Relaxed structures: amorphous Fe61B29Cu10

A learned potential made each cell by melting and quenching, and DFT then relaxed it at 0 K.

A cell of the glass, with its volume free (B28Cu10Fe60), relaxed in r2SCAN:
98
Lattice="9.9252 0 0 0 9.9252 0 0 0 9.9252" pbc="T T T"
B 6.318 9.218 0.215
Fe 4.558 0.423 0.256
Fe 0.677 2.834 0.306
B 3.804 4.67 0.323
Fe 6.303 7 0.3
Fe 1.337 8.676 0.348
Fe 8.196 3.696 0.475
B 9.89 4.921 0.589
B 9.226 8.339 0.603
Fe 5.676 3.777 0.664
Fe 3.204 7.039 0.661
Fe 3.185 2.534 0.812
B 8.014 9.623 0.759
Fe 2.018 4.86 1.209
B 3.061 9.221 1.216
Fe 8.862 1.629 1.419
Fe 1.547 0.889 1.731
B 6.987 2.442 1.762
Fe 4.984 8.371 1.782
Fe 7.636 5.353 1.934
Fe 4.972 5.866 1.943
Fe 0.235 6.81 1.907
Fe 7.745 7.839 1.997
Fe 6.627 0.185 2.157
B 1.689 3.027 2.234
Fe 5.093 1.945 2.254
Fe 9.545 9.543 2.413
Fe 0.072 4.375 2.521
B 8.268 3.293 2.587
Fe 3.763 3.974 2.59
Fe 3.761 0.149 2.915
B 2.994 2.102 3.002
Fe 1.903 8.524 2.96
Cu 2.583 6.193 3.16
Fe 6.242 3.844 3.341
B 8.723 6.27 3.402
Fe 0.119 2.134 3.567
Fe 7.76 1.596 3.692
Cu 6.474 6.545 3.79
Cu 4.301 7.729 4.165
Cu 7.366 8.94 4.241
Fe 1.937 3.602 4.279
Cu 9.618 8.031 4.301
Fe 5.548 0.627 4.405
Fe 8.502 4.273 4.387
Fe 4.43 5.223 4.502
Cu 0.589 5.864 4.486
Fe 2.352 0.914 4.643
Fe 4.447 2.834 4.82
B 6.626 2.51 5.043
B 3.889 9.367 5.255
Fe 9.537 0.47 5.356
Cu 8.125 6.419 5.44
Fe 1.742 8.629 5.537
B 7.355 0.795 5.583
B 0.835 2.213 5.583
B 2.999 4.209 5.807
Fe 6.536 4.421 5.802
B 4.183 1.046 5.874
Cu 2.561 6.249 5.889
Fe 8.543 2.623 6.144
Fe 0.777 4.202 6.337
Fe 5.59 6.693 6.25
B 1.433 0.731 6.483
B 3.865 7.98 6.465
Cu 8.194 8.516 6.451
Fe 5.768 9.28 6.497
B 8.509 4.719 6.623
Fe 2.779 2.371 6.684
Fe 5.861 1.826 6.831
Fe 4.553 4.287 7.017
Fe 9.865 6.647 7.195
Fe 3.25 9.851 7.25
B 3.974 6.563 7.535
Fe 0.415 9.283 7.539
Fe 7.964 0.795 7.63
Fe 0.402 2.024 7.702
B 1.595 5.498 7.706
Fe 7.307 6.168 7.809
Fe 2.272 7.732 8.048
Fe 7.017 3.619 8.129
Fe 9.522 4.328 8.404
B 6.054 0.081 8.466
Fe 4.928 8.223 8.575
Cu 4.553 2.456 8.726
Fe 2.326 3.738 8.665
B 3.02 5.745 8.842
Fe 7.797 8.558 8.835
Fe 5.089 5.507 8.903
B 9.859 7.889 8.935
B 8.751 2.314 9.017
Fe 2.198 1.012 9.053
B 3.191 9.011 9.375
Fe 1.065 6.222 9.46
Fe 9.637 0.389 9.553
B 6.989 5.133 9.645
Fe 6.914 1.458 9.757
Fe 8.66 6.398 9.804

A cell of the glass, with its volume free (B30Cu10Fe62), relaxed in r2SCAN:
102
Lattice="10.013 0 0 0 10.013 0 0 0 10.013" pbc="T T T"
Fe 7.117 1.593 0.062
Fe 8.545 4.091 0.184
Fe 7.067 8.872 0.3
Fe 9.88 1.797 0.396
Fe 1.254 9.036 0.37
Fe 2.315 3.163 0.468
Fe 6.299 3.999 0.717
Fe 0.971 5.795 0.685
Fe 4.044 8.784 0.806
B 8.469 0.397 1.005
B 1.649 1.001 1.02
B 9.082 8.748 1.006
B 5.504 0.43 1.051
B 0.309 3.639 1.095
Fe 8.43 6.597 1.144
B 4.314 3.594 1.261
Fe 5.977 6.717 1.424
B 2.329 7.522 1.447
Fe 3.259 5.491 1.462
Fe 3.526 1.394 1.552
Fe 8.383 2.545 2.001
B 7.51 4.801 2.043
B 1.534 4.339 2.126
B 5.809 8.785 2.095
Fe 9.984 0.161 2.316
Fe 5.578 2.233 2.293
Fe 0.341 7.62 2.301
Fe 9.513 4.952 2.491
B 4.682 0.043 2.586
Fe 7.061 0.447 2.561
Fe 1.06 2.357 2.63
Fe 2.288 9.423 2.6
Fe 5.354 4.837 2.839
Cu 3.948 7.472 2.905
Fe 7.796 8.246 2.904
Fe 3.285 3.555 3.061
Fe 7.342 5.981 3.706
Cu 7.178 3.5 3.818
B 3.707 5.493 3.817
Fe 1.594 5.389 3.867
B 1.688 7.67 3.853
Fe 3.673 1.216 4.064
B 5.033 2.973 4.123
Cu 8.744 1.418 4.209
Fe 5.468 9.045 4.217
Cu 1.233 0.749 4.427
Cu 9.516 3.713 4.423
Fe 9.526 6.562 4.46
Fe 9.598 9.019 4.496
B 7.497 9.738 4.564
Fe 6.153 1.377 4.826
B 3.068 6.78 4.755
Fe 5.199 6.596 4.861
Cu 1.833 3.087 4.954
Fe 3.022 8.927 4.993
Fe 7.435 7.843 5.396
Cu 5.759 4.241 5.653
Fe 1.397 7.114 5.811
Fe 4.078 2.549 5.929
B 1.204 9.213 5.943
Fe 3.125 5 6.012
Cu 7.844 3.069 6.109
B 6.355 9.614 6.069
Fe 7.863 5.662 6.196
Fe 10.002 2.005 6.271
B 5.501 8.088 6.254
Fe 0.243 4.793 6.387
Fe 8.223 0.341 6.492
Fe 2.334 1.029 6.559
Fe 9.535 8.099 6.814
Fe 4.388 9.79 6.81
Fe 3.58 7.377 6.916
B 1.486 3.1 6.969
B 0.225 0.134 7.074
Fe 6.139 1.608 7.284
Cu 5.588 5.991 7.264
B 4.888 3.352 7.632
B 9.005 6.319 7.737
B 4.114 1.661 7.812
Fe 7.257 8.239 7.792
B 8.667 4.571 8.033
B 3.334 5.643 8.002
Fe 1.268 6.199 8.003
Fe 1.664 8.869 7.963
Fe 2.955 3.5 8.125
Fe 8.595 2.262 8.266
Fe 6.711 3.824 8.321
B 7.271 0.313 8.417
Fe 1.04 1.496 8.512
B 3.675 8.792 8.606
Fe 0.579 3.882 8.806
Fe 9.152 9.901 8.934
Fe 5.3 0.057 9.035
Fe 7.286 6.093 9.111
Cu 5.245 7.49 9.102
Fe 2.999 0.654 9.217
B 9.42 5.656 9.277
Fe 9.605 7.66 9.299
B 2.443 5.03 9.393
Fe 4.658 4.983 9.45
Fe 2.816 7.131 9.499
Fe 4.834 2.41 9.633

A cell of the glass, with its volume free (B28Cu10Fe60), relaxed in r2SCAN:
98
Lattice="9.9135 0 0 0 9.9135 0 0 0 9.9135" pbc="T T T"
Fe 5.834 1.36 0
B 7.933 1.013 0.091
B 3.138 3.921 0.214
Fe 1.482 6.993 0.185
B 5.164 9.021 0.181
B 3.691 2.076 0.49
Fe 1.222 4.822 0.916
Cu 9.55 8.248 0.864
Fe 7.122 9.256 0.932
B 8.987 4.63 0.989
Fe 5.105 3.545 1.111
B 5.727 5.637 1.207
Fe 3.552 5.761 1.239
Fe 2.271 0.754 1.307
Fe 0.324 2.64 1.303
Fe 7.721 2.663 1.34
Fe 3.106 8.385 1.265
Fe 9.312 0.523 1.646
Fe 7.715 6.51 1.57
Fe 4.707 0.406 1.824
Fe 5.245 7.665 1.776
Fe 2.592 3.036 2.039
B 1.977 6.736 2.173
Fe 9.891 6.47 2.59
B 6.333 9.137 2.805
Fe 9.178 4.267 2.88
Fe 6.635 4.733 2.898
B 4.932 5.832 2.859
Fe 1.109 8.63 2.866
B 9.155 2.116 3.019
Fe 8.334 8.536 3.028
B 3.005 9.579 3.041
Cu 5.752 2.364 3.181
Fe 1.132 1.078 3.323
B 0.806 3.1 3.333
Fe 1.786 5.002 3.38
Cu 4.085 4.089 3.54
B 7.726 2.954 3.559
Fe 7.498 0.806 3.738
Fe 3.557 1.561 3.688
Fe 3.5 7.16 3.663
B 8.196 6.025 3.781
Cu 6.351 7.188 3.862
Fe 4.858 9.322 4.12
B 8.003 4.409 4.514
Cu 9.702 0.009 4.939
Cu 1.307 7.154 4.875
Fe 1.996 2.796 5.025
Fe 9.336 2.689 5.075
Cu 9.844 5.184 5.116
Fe 2.464 9.389 5.144
B 5.806 1.075 5.16
Fe 4.865 5.557 5.223
Fe 8.858 7.62 5.177
Fe 6.754 3.095 5.427
B 4.819 7.683 5.357
B 4.11 0.936 5.544
Fe 2.486 5.035 5.698
Fe 7.199 5.857 5.744
Fe 4.364 3.06 5.818
Fe 6.678 8.819 5.752
Fe 7.773 1.083 6.215
Fe 3.104 7.155 6.555
B 8.571 9.239 6.645
Fe 4.5 9.244 6.751
Fe 0.667 8.706 6.886
Fe 0.794 3.696 7.018
Cu 2.689 1.279 7.05
B 2.756 3.481 7.123
Cu 8.446 4.373 7.117
B 4.041 4.877 7.119
Fe 5.495 6.872 7.209
Cu 0.161 1.37 7.303
Fe 5.556 1.499 7.285
Fe 5.992 4.253 7.301
Fe 0.533 6.194 7.272
Fe 8.127 7.463 7.51
B 2.665 9.045 7.563
B 7.113 5.769 8.059
B 1.86 7.601 8.221
Fe 7.747 2.275 8.336
Fe 6.447 9.322 8.331
Fe 4.079 2.938 8.544
Fe 2.418 5.264 8.499
B 0.061 7.831 8.71
Fe 8.832 9.657 8.695
B 5.99 3.14 8.963
Fe 3.866 7.725 8.98
Fe 3.771 0.345 9.126
Fe 1.824 2.439 9.205
Fe 9.588 3.66 9.153
Fe 4.828 5.184 9.15
Fe 1.319 9.658 9.183
Fe 9.012 6.042 9.358
B 9.615 1.522 9.456
B 8.051 7.961 9.5
Fe 6.278 7.071 9.563
Fe 7.164 4.575 9.831

A cell of the glass, with its volume free (B30Cu10Fe62), relaxed in r2SCAN:
102
Lattice="10.0324 0 0 0 10.0324 0 0 0 10.0324" pbc="T T T"
Fe 2.812 7.026 0.037
Fe 0.762 3.281 0.11
Cu 7.651 7.974 0.053
Fe 1.918 0.602 0.504
Fe 5.915 6.337 0.508
B 9.927 1.431 0.597
Fe 3.983 5.022 0.657
B 1.124 8.608 0.838
Fe 7.692 0.407 1.183
Fe 7.678 3.574 1.251
Cu 5.24 3.198 1.399
Fe 9.835 5.327 1.4
Fe 4.864 0.778 1.526
Fe 3.167 8.907 1.532
Cu 2.936 2.562 1.635
B 7.826 5.937 1.557
B 1.342 7.014 1.594
Fe 5.823 8.664 1.778
B 1.111 1.753 2.011
Fe 1.98 4.987 1.955
Fe 0.016 0.012 2.091
Fe 9.351 7.7 2.093
B 6.622 1.896 2.204
Fe 9.679 3.03 2.428
Cu 4.122 6.803 2.384
Cu 6.029 5.107 2.587
B 1.402 8.511 2.638
B 7.799 9.125 2.758
Fe 3.821 4.366 3.154
Fe 7.255 7.138 3.169
B 4.342 9.707 3.233
Fe 2.44 0.552 3.362
Fe 8.402 1.083 3.444
Fe 8.446 4.994 3.361
Fe 4.495 2.096 3.61
B 0.496 4.613 3.552
Fe 1.306 6.662 3.641
Fe 6.234 0.421 3.727
B 0.416 1.394 3.744
Fe 1.829 2.93 3.803
Fe 6.992 3.035 4.004
B 2.162 4.932 4.194
Fe 5.492 8.249 4.193
Fe 2.964 8.33 4.306
Cu 0.496 9.233 4.372
B 5.263 4.002 4.587
B 6.691 5.214 4.556
Cu 4.807 6.104 4.654
Cu 9.261 6.744 4.786
Fe 8.112 8.972 4.827
Fe 9.338 2.973 4.868
B 3.092 1.726 5.159
B 9.548 0.914 5.255
Fe 4.377 0.05 5.436
Fe 3.383 3.84 5.583
Fe 0.757 4.87 5.727
Fe 7.048 6.993 5.83
Fe 7.502 0.961 5.905
Fe 5.296 2.283 5.899
Cu 8.165 4.748 5.879
B 6.333 9.221 5.879
Fe 1.221 2.193 6.024
Fe 2.884 6.189 5.99
Cu 1.047 7.705 6.116
Fe 2.12 9.936 6.184
B 9.062 7.96 6.422
Fe 5.757 4.747 6.506
Fe 4.928 7.848 6.671
B 9.248 1.872 6.819
Fe 9.813 9.885 6.964
Fe 3.342 1.635 7.27
Fe 7.183 2.75 7.326
B 4.234 3.628 7.513
Fe 9.085 6.258 7.622
Fe 7.586 8.712 7.61
B 3.706 9.388 7.58
Fe 5.807 0.301 7.731
Fe 9.518 3.76 7.733
Fe 2.008 3.938 7.705
B 3.167 7.649 7.747
B 7.517 4.724 7.847
Fe 1.537 6.344 8.017
B 9.934 8.116 7.959
B 5.154 2.275 8.167
Fe 6.475 6.529 8.207
Fe 3.955 5.646 8.279
Fe 1.039 1.512 8.414
Fe 1.868 8.974 8.71
Fe 8.713 1.632 8.93
Fe 5.821 4.192 9.059
B 7.805 3.46 9.172
B 0.363 5.088 9.189
Fe 4.776 8.241 9.209
B 7.475 10.027 9.192
Fe 3.978 0.604 9.357
Fe 3.462 3.048 9.405
B 2.126 4.951 9.637
Fe 9.604 9.519 9.622
Fe 8.26 5.369 9.661
Fe 6.403 1.866 9.753
Fe 0.118 7.133 9.753
B 5.946 9.823 10.018
